Relaxed structures from a DFT study of N on O's site in amorphous In-Zn oxide (In:Zn = 1:1)

They can include metastable forms and reference structures, such as a clean host or a free molecule. Learned potentials proposed many of the starting structures, and made any amorphous part.

A periodic cell (In36NO89Zn36, charge +1), relaxed in r2SCAN:
162
Lattice="12.7562 0 0 0 12.7562 0 0 0 12.7562" pbc="T T T"
O 0.473 7.135 0.119
In 8.441 6.053 0.154
In 4.731 7.707 0.242
O 10.835 12.417 0.284
In 8.921 0.909 0.358
O 2.119 3.864 0.558
O 6.848 1.57 0.704
O 6.92 7.317 0.783
O 3.87 11.159 0.8
O 3.478 1.121 0.879
Zn 4.088 4.424 0.903
O 10.391 6.23 1.006
In 5.448 12.686 0.971
O 10.348 2.185 1.24
In 10.871 4.195 1.229
In 11.065 10.442 1.158
In 2.046 12.311 1.175
O 3.664 6.198 1.25
O 9.167 9.535 1.297
O 0.513 10.667 1.328
O 6.63 10.909 1.293
Zn 11.778 0.838 1.536
O 8.133 4.453 1.502
O 0.827 1.318 1.917
Zn 6.82 3.1 1.921
In 0.181 6.853 2.224
O 8.653 0.271 2.301
O 4.922 8.342 2.269
Zn 4.977 10.25 2.285
O 4.936 3.456 2.427
O 12.689 4.717 2.384
O 11.74 8.545 2.352
In 1.579 3.416 2.499
Zn 3.985 1.78 2.693
In 8.262 11.041 2.672
O 1.808 8.022 2.826
In 6.781 7.451 2.906
O 5.091 0.279 3.12
In 3.537 6.993 3.186
In 0.946 9.832 3.165
O 10.361 10.679 3.241
In 9.839 8.565 3.287
In 9.719 1.692 3.44
O 10.328 3.779 3.377
Zn 8.644 4.783 3.398
O 8.736 6.734 3.396
O 2.038 11.761 3.372
O 11.493 0.454 3.573
O 7.697 9.218 3.58
O 7.614 2.473 3.656
O 5.4 6.087 3.906
Zn 6.752 0.63 4.007
O 2.527 2.082 3.964
O 2.593 4.866 4.004
In 0.787 0.745 4.073
Zn 4.598 4.311 4.138
O 4.89 10.351 4.191
Zn 3.806 11.874 4.383
In 11.9 4.572 4.458
O 0.004 6.482 4.502
O 7.676 11.777 4.608
Zn 11.276 11.49 4.709
O 12.667 9.737 4.927
O 0.183 2.757 4.994
In 6.624 9.939 5.312
Zn 8.762 6.81 5.421
O 3.315 7.536 5.444
O 8.423 4.848 5.459
Zn 1.768 6.38 5.491
O 10.086 8.274 5.492
O 9.535 1.605 5.619
Zn 5.196 6.958 5.644
Zn 12.009 7.966 5.606
In 7.776 2.881 5.719
O 6.984 7.781 5.687
In 2.231 3.343 5.766
O 4.497 3.415 5.945
O 0.463 12.394 5.873
O 6.715 1.07 6.021
Zn 11.335 2.288 6.216
Zn 1.041 10.456 6.249
O 3.678 12.713 6.157
Zn 4.852 1.482 6.359
O 11.154 4.295 6.413
In 8.526 12.445 6.446
O 10.443 11.438 6.467
O 1.678 5.032 6.89
Zn 1.924 0.288 7.001
Zn 9.758 9.569 6.997
O 5.305 9.828 7.034
O 7.996 10.389 6.966
Zn 3.667 8.684 7.059
O 2.641 10.359 7.246
O 12.591 7.163 7.278
Zn 9.46 4.564 7.367
Zn 7.304 6.994 7.438
O 2.022 2.174 7.537
Zn 12.477 5.263 7.454
O 5.437 6.368 7.456
O 7.165 3.347 7.667
O 11.511 1.336 7.845
In 5.366 4.361 7.787
O 9.047 6.356 7.848
O 12.728 10.079 7.925
In 11.871 11.981 7.939
In 4.404 11.558 7.964
O 4.932 1.018 8.356
Zn 6.832 9.762 8.355
O 8.325 0.316 8.493
Zn 6.814 1.629 8.572
O 1.011 12.661 8.747
Zn 1.943 4.798 8.873
O 3.676 8.08 8.941
In 12.107 8.281 8.923
Zn 3.467 2.075 9
O 9.713 3.497 9.046
O 3.744 4.004 9.045
O 0 4.107 9.026
O 10.128 9.064 8.951
Zn 1.732 10.231 8.978
In 0.406 2.034 9.116
O 7.255 8.058 9.142
In 10.012 1.365 9.398
O 5.912 11.053 9.409
In 5.457 7.187 9.594
O 6.248 5.091 9.722
In 9.167 7.201 9.77
O 3.225 11.258 9.839
O 10.899 12.033 9.848
Zn 7.896 4.019 10.018
O 11.287 6.705 10.192
O 0.947 8.885 10.188
In 11.106 4.441 10.383
In 7.308 12.215 10.359
Zn 2.04 12.643 10.449
O 2.215 1.822 10.489
N 7.335 2.169 10.478
Zn 10.16 10.349 10.525
O 1.799 5.637 10.574
In 2.541 7.518 10.614
O 11.696 1.807 10.654
Zn 4.577 4.654 10.738
O 8.492 1.255 11.02
O 9.03 5.24 11.036
O 4.413 6.532 11.263
In 4.479 10.673 11.422
O 8.505 10.897 11.381
Zn 11.956 12.739 11.41
O 5.59 12.623 11.606
O 9.078 7.89 11.747
O 5.769 9.073 11.709
Zn 5.939 2.03 11.775
O 1.024 11.959 11.927
O 11.536 9.557 11.979
O 4.587 3.332 12.09
O 2.971 9.006 12.07
Zn 2.805 2.359 12.247
O 11.975 4.41 12.222
In 11.219 7.427 12.235
In 0.949 9.692 12.202
Zn 1.001 5.197 12.277
In 7.67 9.353 12.598

A periodic cell (In36NO89Zn36, charge +1), relaxed in HSE06:
162
Lattice="12.7562 0 0 0 12.7562 0 0 0 12.7562" pbc="T T T"
In 8.432 6.041 0.151
O 0.44 7.083 0.157
In 4.762 7.712 0.222
O 10.833 12.407 0.296
In 8.922 0.923 0.368
O 2.123 3.866 0.581
O 6.853 1.562 0.713
O 6.938 7.332 0.767
O 3.871 11.172 0.806
O 3.472 1.112 0.879
Zn 4.085 4.426 0.915
O 10.375 6.174 0.966
In 5.449 12.691 0.977
O 10.345 2.197 1.227
In 10.927 4.18 1.207
O 3.709 6.218 1.244
In 11.072 10.434 1.167
In 2.05 12.306 1.185
O 9.166 9.565 1.304
O 0.519 10.648 1.332
O 6.648 10.951 1.321
O 8.046 4.493 1.517
Zn 11.762 0.832 1.554
O 0.824 1.303 1.92
Zn 6.8 3.093 1.938
In 0.179 6.851 2.248
O 4.944 8.359 2.245
O 8.69 0.273 2.299
O 11.709 8.514 2.34
Zn 5.013 10.264 2.293
O 4.914 3.45 2.44
O 12.696 4.707 2.389
In 1.576 3.413 2.508
Zn 3.977 1.768 2.696
In 8.276 11.053 2.685
In 6.794 7.464 2.876
O 1.802 8.01 2.853
O 5.094 0.28 3.123
In 3.566 7.037 3.158
In 0.966 9.831 3.162
O 10.374 10.679 3.243
In 9.837 8.584 3.299
In 9.716 1.704 3.442
O 10.333 3.78 3.356
Zn 8.657 4.799 3.373
O 8.736 6.755 3.376
O 2.039 11.754 3.368
O 11.489 0.474 3.584
O 7.697 9.224 3.58
O 7.619 2.463 3.662
O 5.405 6.11 3.881
Zn 6.754 0.624 4.02
O 2.509 2.084 3.959
O 2.583 4.858 4.008
In 0.784 0.745 4.062
Zn 4.577 4.335 4.135
O 4.908 10.355 4.199
Zn 3.811 11.868 4.395
In 11.892 4.553 4.455
O 12.75 6.454 4.502
O 7.692 11.777 4.617
Zn 11.276 11.502 4.717
O 12.689 9.719 4.91
O 0.183 2.758 4.99
In 6.632 9.942 5.316
Zn 1.804 6.336 5.435
Zn 8.75 6.817 5.389
O 3.335 7.53 5.419
O 8.436 4.845 5.451
O 10.089 8.273 5.485
O 9.535 1.609 5.613
Zn 5.217 6.96 5.628
Zn 12.014 7.949 5.605
In 7.791 2.881 5.712
O 6.999 7.793 5.707
In 2.221 3.332 5.771
O 4.477 3.405 5.942
O 0.466 12.399 5.851
O 6.727 1.074 6.021
Zn 11.336 2.277 6.222
O 3.682 12.703 6.178
Zn 1.013 10.465 6.26
Zn 4.863 1.472 6.373
O 11.158 4.285 6.407
O 10.44 11.452 6.477
In 8.522 12.447 6.458
O 1.674 5.027 6.875
Zn 1.912 0.285 7
Zn 3.652 8.697 7.036
Zn 9.753 9.573 6.993
O 5.297 9.836 7.028
O 7.991 10.395 6.968
O 12.555 7.164 7.298
O 2.628 10.365 7.253
Zn 9.474 4.575 7.37
Zn 12.487 5.258 7.438
O 5.463 6.316 7.419
Zn 7.321 6.978 7.442
O 2.001 2.169 7.535
O 7.161 3.339 7.645
In 5.357 4.326 7.775
O 11.512 1.329 7.856
O 9.047 6.346 7.89
O 12.703 10.084 7.928
In 4.402 11.554 7.97
In 11.855 11.981 7.961
O 4.932 1.034 8.363
Zn 6.817 9.755 8.355
O 8.339 0.325 8.503
Zn 6.827 1.633 8.578
O 1.002 12.649 8.749
Zn 1.938 4.811 8.875
O 3.667 8.019 8.897
In 12.1 8.28 8.932
Zn 3.45 2.083 8.993
O 3.736 4.009 9.031
O 0.002 4.109 9.032
O 10.127 9.052 8.956
Zn 1.71 10.258 8.974
In 0.399 2.035 9.124
O 9.728 3.497 9.065
O 7.223 8.042 9.148
In 10.019 1.369 9.411
O 5.923 11.083 9.386
In 5.438 7.119 9.517
O 6.225 5.056 9.702
In 9.155 7.213 9.789
O 3.233 11.259 9.85
O 10.892 12.02 9.852
Zn 7.895 4.013 10.021
O 11.278 6.717 10.218
O 0.944 8.89 10.18
In 11.101 4.482 10.372
In 7.3 12.216 10.368
O 2.211 1.821 10.491
N 7.359 2.148 10.499
Zn 10.146 10.341 10.523
Zn 2.036 12.646 10.451
O 11.707 1.771 10.645
O 1.828 5.664 10.578
In 2.558 7.542 10.597
Zn 4.555 4.663 10.735
O 8.487 1.26 11.028
O 9.005 5.26 11.03
O 4.44 6.564 11.239
In 4.465 10.695 11.449
O 8.488 10.89 11.365
Zn 11.944 12.721 11.418
O 5.596 12.617 11.619
Zn 5.944 2.034 11.787
O 9.086 7.902 11.757
O 5.767 9.142 11.777
O 1.032 11.952 11.938
O 11.552 9.548 12
O 4.585 3.341 12.086
O 2.95 9.015 12.058
O 11.987 4.363 12.188
In 0.949 9.719 12.184
Zn 2.808 2.365 12.255
Zn 0.998 5.2 12.267
In 11.213 7.43 12.258
In 7.683 9.367 12.606

A periodic cell (In36NO89Zn36, net moment 1 μB), relaxed in r2SCAN:
162
Lattice="12.7562 0 0 0 12.7562 0 0 0 12.7562" pbc="T T T"
O 0.477 7.172 0.142
In 8.988 0.911 0.299
In 8.407 6.023 0.293
In 4.772 7.648 0.265
O 10.916 12.343 0.286
O 6.841 1.612 0.581
O 2.159 3.826 0.554
O 3.916 11.113 0.707
O 3.471 1.054 0.858
Zn 4.134 4.374 0.936
O 6.947 7.421 0.863
In 5.461 12.705 0.924
In 10.848 4.176 1.074
O 10.448 6.268 1.144
In 11.123 10.372 1.086
In 2.033 12.235 1.101
O 10.406 2.161 1.22
O 3.625 6.155 1.188
O 9.217 9.523 1.247
O 0.604 10.5 1.214
O 6.643 10.896 1.204
Zn 11.792 0.78 1.546
O 7.668 4.678 1.69
O 0.825 1.29 1.907
Zn 6.748 3.028 1.895
O 8.686 0.262 2.198
Zn 5.006 10.21 2.212
In 0.028 6.787 2.272
O 4.882 8.29 2.292
O 4.86 3.354 2.413
O 12.619 4.66 2.392
O 11.771 8.589 2.407
In 1.526 3.405 2.477
In 8.271 11.063 2.606
Zn 3.886 1.703 2.694
O 1.727 7.897 2.899
O 5.047 0.234 3.073
In 6.751 7.432 3.063
In 0.907 9.76 3.148
In 3.498 6.909 3.179
O 10.369 10.698 3.206
O 10.215 3.781 3.3
In 9.828 8.611 3.3
O 1.972 11.705 3.315
In 9.686 1.682 3.392
Zn 8.568 4.859 3.358
O 8.777 6.814 3.438
O 7.688 9.276 3.53
O 11.466 0.444 3.579
O 7.541 2.334 3.593
O 2.433 2.057 3.935
O 2.527 4.871 3.942
O 5.315 6.023 3.929
Zn 6.645 0.608 4.043
In 0.75 0.723 4.062
Zn 4.592 4.227 4.108
O 4.865 10.347 4.11
Zn 3.738 11.821 4.335
In 11.764 4.507 4.464
O 12.634 6.422 4.529
O 7.667 11.828 4.557
Zn 11.262 11.474 4.705
O 0.108 2.752 5.037
O 12.683 9.726 4.959
In 6.594 9.964 5.242
O 8.234 4.893 5.268
Zn 1.7 6.383 5.454
Zn 8.881 6.734 5.489
O 3.326 7.439 5.547
O 6.796 7.775 5.531
O 10.079 8.329 5.499
O 9.501 1.614 5.568
In 7.722 2.939 5.588
Zn 11.984 7.96 5.627
In 2.23 3.356 5.716
O 4.392 3.291 5.766
Zn 5.134 6.626 5.796
O 0.461 12.391 5.89
O 6.696 1.124 6.099
O 3.615 12.687 6.083
Zn 11.266 2.275 6.247
Zn 4.761 1.491 6.28
Zn 1.047 10.45 6.288
In 8.541 12.504 6.403
O 10.987 4.273 6.47
O 10.465 11.477 6.482
O 1.599 5.021 6.841
O 8.027 10.451 6.859
Zn 1.924 0.35 6.976
Zn 3.775 8.702 7.023
Zn 9.771 9.602 7.006
O 5.314 9.978 6.968
O 12.579 7.13 7.283
Zn 7.275 7.197 7.307
O 2.639 10.3 7.287
Zn 12.394 5.215 7.44
O 2.05 2.233 7.539
O 7.511 3.421 7.582
Zn 9.299 4.471 7.568
O 5.612 6.238 7.634
O 9.045 6.394 7.598
O 11.47 1.365 7.906
In 11.898 12.007 7.949
O 12.739 10.083 8.004
In 4.343 11.594 7.963
O 4.875 0.959 8.271
Zn 6.763 1.653 8.319
Zn 6.845 10.007 8.272
O 8.271 0.389 8.489
In 6.039 4.512 8.635
Zn 2.047 4.754 8.734
O 1.04 12.699 8.733
Zn 3.583 2.202 8.938
In 12.106 8.222 8.937
O 7.393 8.322 8.922
O 10.167 9.029 8.926
O 0.1 4.128 9.037
O 3.946 4.114 9.011
O 3.99 8.213 8.952
Zn 1.713 10.217 9.027
In 0.46 2.041 9.096
O 9.693 3.528 9.31
O 5.885 11.122 9.449
In 9.996 1.339 9.501
In 9.076 7.161 9.607
In 5.787 7.469 9.848
O 3.194 11.236 9.862
O 10.963 12.038 9.876
N 6.586 2.871 10.021
O 7.303 5.767 9.989
O 11.151 6.55 10.12
O 1.025 8.7 10.161
O 2.306 1.891 10.428
In 2.768 7.508 10.434
In 7.381 12.219 10.391
Zn 2.091 12.7 10.449
In 11.273 4.241 10.504
Zn 10.229 10.324 10.497
Zn 8.14 3.922 10.609
O 2.095 5.543 10.584
O 11.757 1.898 10.678
Zn 3.935 4.689 10.89
O 8.63 1.027 11.085
O 4.605 6.476 11.221
O 8.488 10.684 11.232
Zn 12.019 0.019 11.435
In 4.538 10.663 11.369
Zn 5.973 2.017 11.624
O 5.813 8.98 11.591
O 5.607 12.678 11.563
O 9.021 7.615 11.69
O 11.545 9.379 11.917
O 1.056 12.144 11.941
O 9.388 4.45 11.967
O 3.057 8.865 12.045
O 4.577 3.343 12.064
In 11.169 7.23 12.163
Zn 2.832 2.29 12.252
O 12.176 4.632 12.266
In 0.975 9.239 12.296
Zn 1.21 5.296 12.352
In 7.719 9.263 12.58

A periodic cell (In36NO89Zn36, net moment 1 μB), relaxed in HSE06:
162
Lattice="12.7562 0 0 0 12.7562 0 0 0 12.7562" pbc="T T T"
O 0.444 7.124 0.16
In 8.981 0.922 0.311
In 8.406 6.016 0.309
In 4.756 7.656 0.258
O 10.913 12.329 0.3
O 6.846 1.613 0.6
O 2.149 3.822 0.574
O 3.926 11.118 0.689
O 6.946 7.423 0.838
O 3.474 1.043 0.864
Zn 4.124 4.367 0.944
In 5.463 12.709 0.93
In 10.855 4.168 1.06
O 10.433 6.242 1.127
In 11.123 10.36 1.081
In 2.039 12.23 1.097
O 10.402 2.164 1.214
O 3.657 6.159 1.203
O 9.214 9.531 1.244
O 0.611 10.467 1.19
O 6.658 10.917 1.214
Zn 11.781 0.775 1.558
O 7.66 4.696 1.711
O 0.815 1.292 1.922
Zn 6.749 3.039 1.914
O 8.709 0.257 2.203
Zn 5.033 10.222 2.213
In 0.037 6.778 2.293
O 4.891 8.304 2.271
O 4.858 3.357 2.425
O 12.617 4.663 2.389
O 11.763 8.566 2.407
In 1.504 3.397 2.478
In 8.284 11.063 2.609
Zn 3.89 1.704 2.694
O 1.731 7.897 2.893
In 6.754 7.442 3.014
O 5.06 0.238 3.071
In 0.902 9.753 3.134
In 3.515 6.935 3.164
O 10.38 10.686 3.198
O 10.235 3.769 3.297
In 9.827 8.615 3.299
O 1.97 11.692 3.289
In 9.692 1.681 3.393
Zn 8.603 4.868 3.365
O 8.758 6.832 3.417
O 7.681 9.276 3.524
O 11.467 0.448 3.59
O 7.564 2.335 3.598
O 2.42 2.068 3.921
O 2.521 4.886 3.944
O 5.325 6.052 3.914
Zn 6.667 0.602 4.038
In 0.753 0.72 4.048
Zn 4.563 4.255 4.102
O 4.891 10.355 4.113
Zn 3.741 11.813 4.334
In 11.767 4.497 4.466
O 12.639 6.402 4.531
O 7.689 11.822 4.561
Zn 11.263 11.474 4.706
O 12.712 9.711 4.949
O 0.113 2.755 5.03
In 6.608 9.962 5.244
O 8.293 4.879 5.286
Zn 1.741 6.344 5.421
Zn 8.807 6.784 5.472
O 3.342 7.449 5.535
O 10.084 8.334 5.483
O 9.503 1.606 5.565
In 7.744 2.933 5.583
O 6.848 7.782 5.568
Zn 11.986 7.943 5.623
In 2.22 3.346 5.715
O 4.362 3.279 5.745
Zn 5.158 6.653 5.775
O 0.474 12.396 5.867
O 6.699 1.129 6.083
O 3.607 12.676 6.085
Zn 4.758 1.484 6.269
Zn 11.271 2.27 6.255
Zn 1.033 10.46 6.304
In 8.547 12.504 6.406
O 11.008 4.266 6.466
O 10.473 11.484 6.491
O 1.608 5.014 6.838
O 8.028 10.462 6.861
Zn 1.914 0.355 6.977
Zn 3.77 8.709 7.03
Zn 9.77 9.604 6.995
O 5.313 9.988 6.963
O 12.56 7.135 7.299
O 2.637 10.306 7.306
Zn 12.412 5.215 7.437
Zn 7.253 7.183 7.366
O 2.036 2.237 7.538
Zn 9.297 4.497 7.529
O 7.493 3.421 7.562
O 5.593 6.223 7.611
O 9.036 6.414 7.619
O 11.466 1.355 7.914
O 12.736 10.093 8.021
In 4.341 11.592 7.964
In 11.887 12.006 7.974
O 4.864 0.953 8.257
Zn 6.753 1.643 8.29
Zn 6.836 10.009 8.268
O 8.274 0.396 8.489
In 6.04 4.51 8.603
Zn 2.059 4.739 8.732
O 1.028 12.705 8.736
Zn 3.575 2.197 8.935
In 12.108 8.222 8.945
O 10.178 9.026 8.927
O 0.103 4.123 9.041
O 3.972 4.105 9.013
O 3.995 8.194 8.96
O 7.38 8.335 8.958
Zn 1.716 10.212 9.043
In 0.453 2.041 9.102
O 9.689 3.538 9.294
O 5.89 11.147 9.441
In 9.985 1.351 9.501
In 9.077 7.178 9.609
In 5.783 7.481 9.872
O 3.198 11.241 9.884
O 10.957 12.04 9.885
N 6.589 2.872 10.028
O 7.273 5.775 9.95
O 11.14 6.556 10.135
O 1.021 8.688 10.171
O 2.3 1.902 10.421
In 2.771 7.504 10.432
In 7.389 12.216 10.397
In 11.261 4.238 10.486
Zn 10.222 10.324 10.495
Zn 2.079 12.705 10.454
Zn 8.138 3.978 10.58
O 2.107 5.548 10.579
O 11.736 1.909 10.658
Zn 3.952 4.694 10.885
O 8.641 1 11.097
O 4.609 6.485 11.226
O 8.47 10.661 11.216
Zn 11.999 0.042 11.447
In 4.557 10.693 11.371
Zn 5.976 2.022 11.646
O 5.796 9 11.607
O 5.632 12.669 11.578
O 9.005 7.602 11.688
O 11.547 9.346 11.937
O 9.367 4.463 11.968
O 1.05 12.264 11.979
O 4.563 3.345 12.067
O 3.031 8.82 12.063
O 12.163 4.583 12.246
In 11.141 7.218 12.168
Zn 2.825 2.288 12.259
Zn 1.189 5.259 12.327
In 0.963 9.143 12.332
In 7.719 9.261 12.579

A periodic cell (In36NO89Zn36, charge -1), relaxed in r2SCAN:
162
Lattice="12.7562 0 0 0 12.7562 0 0 0 12.7562" pbc="T T T"
O 0.478 7.23 0.142
In 8.378 5.998 0.184
In 8.983 0.918 0.296
In 4.753 7.662 0.266
O 10.935 12.34 0.275
O 6.82 1.624 0.556
O 2.108 3.85 0.6
O 3.904 11.112 0.732
O 6.937 7.402 0.829
O 3.447 1.051 0.858
In 5.45 12.718 0.907
Zn 4.081 4.418 0.988
In 10.837 4.185 1.057
O 10.407 6.262 1.095
In 11.107 10.381 1.098
In 2.035 12.222 1.114
O 10.406 2.162 1.219
O 3.58 6.202 1.222
O 9.201 9.531 1.245
O 6.633 10.901 1.204
O 0.574 10.528 1.259
Zn 11.787 0.781 1.539
O 7.676 4.665 1.624
O 0.826 1.262 1.893
Zn 6.729 3.035 1.885
O 8.693 0.256 2.187
Zn 5.003 10.227 2.222
In 0.061 6.807 2.266
O 4.899 8.301 2.292
O 4.849 3.366 2.43
O 12.603 4.69 2.397
O 11.759 8.581 2.404
In 1.497 3.418 2.514
In 8.251 11.06 2.606
Zn 3.879 1.709 2.688
In 6.761 7.417 3.024
O 1.734 7.915 2.953
O 5.047 0.239 3.061
In 3.519 6.946 3.219
In 0.9 9.771 3.164
O 10.351 10.695 3.204
O 10.215 3.786 3.282
Zn 8.565 4.866 3.296
In 9.822 8.609 3.295
O 1.982 11.704 3.336
In 9.681 1.688 3.382
O 8.777 6.819 3.405
O 7.674 9.263 3.529
O 11.466 0.439 3.574
O 7.543 2.34 3.572
O 2.423 2.057 3.93
O 5.328 6.027 3.937
Zn 6.636 0.617 4.048
O 2.521 4.879 3.963
In 0.749 0.715 4.06
Zn 4.584 4.234 4.126
O 4.862 10.342 4.121
Zn 3.753 11.832 4.347
In 11.743 4.526 4.461
O 12.636 6.431 4.531
O 7.658 11.821 4.546
Zn 11.245 11.477 4.696
O 0.105 2.764 5.012
O 12.658 9.73 4.959
O 8.221 4.909 5.192
In 6.595 9.941 5.248
Zn 1.711 6.357 5.44
O 9.509 1.62 5.549
Zn 8.844 6.737 5.469
O 10.068 8.319 5.491
In 7.722 2.96 5.575
O 3.355 7.408 5.561
O 6.817 7.751 5.566
Zn 11.973 7.953 5.634
In 2.226 3.34 5.736
O 4.375 3.285 5.769
Zn 5.166 6.584 5.834
O 0.476 12.392 5.892
O 6.713 1.129 6.062
O 3.639 12.702 6.084
Zn 11.265 2.277 6.241
Zn 4.804 1.509 6.335
Zn 1.056 10.443 6.265
In 8.529 12.512 6.394
O 10.986 4.272 6.461
O 10.459 11.476 6.467
O 1.584 5.013 6.841
O 8.027 10.446 6.844
Zn 1.95 0.335 6.982
Zn 3.785 8.693 7.03
Zn 9.766 9.599 6.996
O 5.32 9.966 6.973
Zn 7.287 7.143 7.341
O 12.563 7.121 7.291
O 2.648 10.297 7.258
Zn 12.39 5.205 7.441
O 7.538 3.482 7.539
O 2.058 2.213 7.556
Zn 9.303 4.458 7.585
O 9.071 6.384 7.608
O 5.637 6.173 7.682
O 11.508 1.355 7.888
In 11.909 11.998 7.919
O 12.735 10.069 7.965
In 4.37 11.603 7.959
O 4.901 0.954 8.28
Zn 6.864 9.998 8.274
Zn 6.862 1.7 8.437
O 8.328 0.364 8.467
In 6.056 4.463 8.749
Zn 2.033 4.758 8.747
O 1.058 12.659 8.731
O 3.988 8.186 8.949
In 12.1 8.227 8.936
O 7.39 8.312 8.925
O 10.159 9.028 8.917
Zn 3.622 2.192 8.979
O 0.109 4.115 9.038
O 3.885 4.115 9.032
Zn 1.709 10.241 8.992
In 0.484 2.023 9.101
O 9.772 3.494 9.287
O 5.909 11.128 9.433
In 10.037 1.313 9.492
In 9.076 7.151 9.618
O 3.215 11.22 9.838
O 10.985 12.006 9.849
In 5.787 7.443 9.855
N 6.603 2.839 10.01
O 7.334 5.802 10.084
O 11.164 6.565 10.142
O 1.018 8.738 10.142
In 2.75 7.532 10.446
In 7.357 12.265 10.394
O 2.31 1.844 10.46
In 11.29 4.261 10.506
Zn 10.19 10.33 10.478
Zn 2.106 12.668 10.454
Zn 8.18 3.771 10.602
O 2.061 5.579 10.601
O 11.809 1.83 10.684
Zn 3.909 4.697 10.899
O 8.687 0.996 11.083
O 4.576 6.489 11.237
O 8.461 10.703 11.224
In 4.544 10.667 11.367
Zn 12.04 12.706 11.415
Zn 5.937 2.154 11.632
O 5.804 8.979 11.591
O 5.576 12.639 11.566
O 9.038 7.655 11.687
O 9.415 4.409 11.931
O 11.536 9.425 11.914
O 1.075 11.932 11.898
O 3.045 8.908 12.038
O 4.497 3.4 12.142
In 11.177 7.284 12.179
In 0.97 9.397 12.237
Zn 2.799 2.328 12.282
O 12.199 4.597 12.273
Zn 1.2 5.341 12.375
In 7.71 9.269 12.568

A periodic cell (In36NO89Zn36, charge -1), relaxed in HSE06:
162
Lattice="12.7562 0 0 0 12.7562 0 0 0 12.7562" pbc="T T T"
In 8.371 5.986 0.204
O 0.438 7.148 0.176
In 8.97 0.931 0.305
In 4.745 7.659 0.259
O 10.926 12.325 0.297
O 6.824 1.633 0.561
O 2.102 3.836 0.617
O 3.916 11.116 0.705
O 6.936 7.405 0.812
O 3.455 1.045 0.868
In 5.454 12.727 0.906
In 10.84 4.174 1.05
Zn 4.071 4.404 0.995
O 10.384 6.231 1.091
In 11.116 10.363 1.08
In 2.04 12.222 1.1
O 10.398 2.164 1.211
O 3.618 6.198 1.238
O 9.203 9.539 1.24
O 0.602 10.469 1.207
O 6.652 10.926 1.211
Zn 11.775 0.773 1.555
O 7.661 4.684 1.649
O 0.809 1.28 1.923
Zn 6.729 3.043 1.902
O 8.706 0.256 2.189
Zn 5.031 10.238 2.214
In 0.063 6.79 2.307
O 4.905 8.314 2.272
O 4.848 3.366 2.441
O 12.601 4.685 2.396
O 11.756 8.557 2.403
In 1.477 3.402 2.518
In 8.271 11.062 2.603
Zn 3.883 1.707 2.696
O 1.738 7.915 2.933
In 6.761 7.431 2.986
O 5.061 0.241 3.055
In 0.896 9.767 3.143
In 3.532 6.971 3.205
O 10.371 10.683 3.192
O 10.231 3.773 3.278
Zn 8.594 4.875 3.304
In 9.822 8.614 3.293
O 1.972 11.693 3.3
In 9.684 1.687 3.386
O 8.758 6.838 3.394
O 7.671 9.268 3.521
O 11.462 0.443 3.588
O 7.563 2.341 3.576
O 2.413 2.062 3.926
O 5.333 6.055 3.925
Zn 6.659 0.609 4.04
O 2.514 4.886 3.961
In 0.749 0.714 4.051
Zn 4.558 4.26 4.118
O 4.885 10.353 4.115
Zn 3.754 11.827 4.34
In 11.746 4.509 4.464
O 12.636 6.408 4.536
O 7.685 11.816 4.545
Zn 11.246 11.475 4.7
O 0.108 2.764 5.008
O 12.698 9.714 4.95
O 8.272 4.894 5.207
In 6.607 9.948 5.244
Zn 1.744 6.329 5.422
O 9.509 1.614 5.547
Zn 8.796 6.772 5.457
O 3.364 7.425 5.549
O 10.076 8.328 5.475
In 7.737 2.952 5.57
O 6.848 7.768 5.596
Zn 11.977 7.942 5.632
In 2.221 3.334 5.733
O 4.353 3.272 5.747
Zn 5.182 6.611 5.817
O 0.485 12.393 5.872
O 6.719 1.13 6.047
O 3.63 12.69 6.083
Zn 11.266 2.273 6.248
Zn 4.805 1.498 6.321
Zn 1.042 10.453 6.293
In 8.532 12.514 6.398
O 11 4.268 6.455
O 10.468 11.484 6.481
O 1.586 5.006 6.834
O 8.027 10.459 6.843
Zn 1.939 0.342 6.98
Zn 3.784 8.711 7.034
Zn 9.764 9.602 6.989
O 5.316 9.992 6.96
O 12.55 7.131 7.306
O 2.644 10.305 7.295
Zn 12.398 5.209 7.437
Zn 7.27 7.135 7.384
O 2.04 2.218 7.546
O 7.523 3.484 7.519
Zn 9.293 4.482 7.549
O 9.066 6.406 7.615
O 5.625 6.161 7.659
O 11.502 1.346 7.896
In 11.902 11.999 7.949
O 12.735 10.08 7.999
In 4.363 11.607 7.966
O 4.887 0.951 8.267
Zn 6.849 10.001 8.262
Zn 6.856 1.706 8.437
O 8.327 0.37 8.468
In 6.051 4.465 8.722
Zn 2.034 4.746 8.745
O 1.049 12.673 8.736
O 7.385 8.33 8.947
O 10.175 9.024 8.921
Zn 3.615 2.204 8.963
O 0.107 4.115 9.04
O 3.893 4.125 9.018
O 4.012 8.176 8.954
In 12.106 8.223 8.951
Zn 1.708 10.24 9.029
In 0.476 2.027 9.1
O 9.763 3.504 9.268
O 5.909 11.148 9.425
In 10.02 1.326 9.488
In 9.076 7.162 9.616
In 5.801 7.452 9.876
O 3.212 11.23 9.876
O 10.985 12.018 9.868
N 6.593 2.86 9.999
O 7.325 5.815 10.035
O 11.151 6.565 10.152
O 1.023 8.709 10.164
O 2.307 1.885 10.438
In 2.775 7.52 10.428
In 7.369 12.248 10.401
In 11.275 4.241 10.491
Zn 10.194 10.331 10.472
Zn 2.103 12.697 10.46
Zn 8.172 3.817 10.562
O 2.074 5.584 10.601
O 11.774 1.871 10.656
Zn 3.927 4.695 10.885
O 8.696 0.962 11.093
O 4.596 6.488 11.234
O 8.453 10.672 11.207
Zn 12.017 0.009 11.44
In 4.566 10.692 11.372
Zn 5.949 2.178 11.633
O 5.792 8.996 11.606
O 5.609 12.628 11.577
O 9.016 7.633 11.688
O 9.389 4.419 11.928
O 11.548 9.362 11.938
O 1.065 12.183 11.964
O 4.484 3.399 12.14
O 3.026 8.833 12.063
In 11.137 7.242 12.183
Zn 2.795 2.314 12.285
O 12.174 4.565 12.255
Zn 1.182 5.285 12.35
In 0.96 9.18 12.316
In 7.715 9.262 12.567
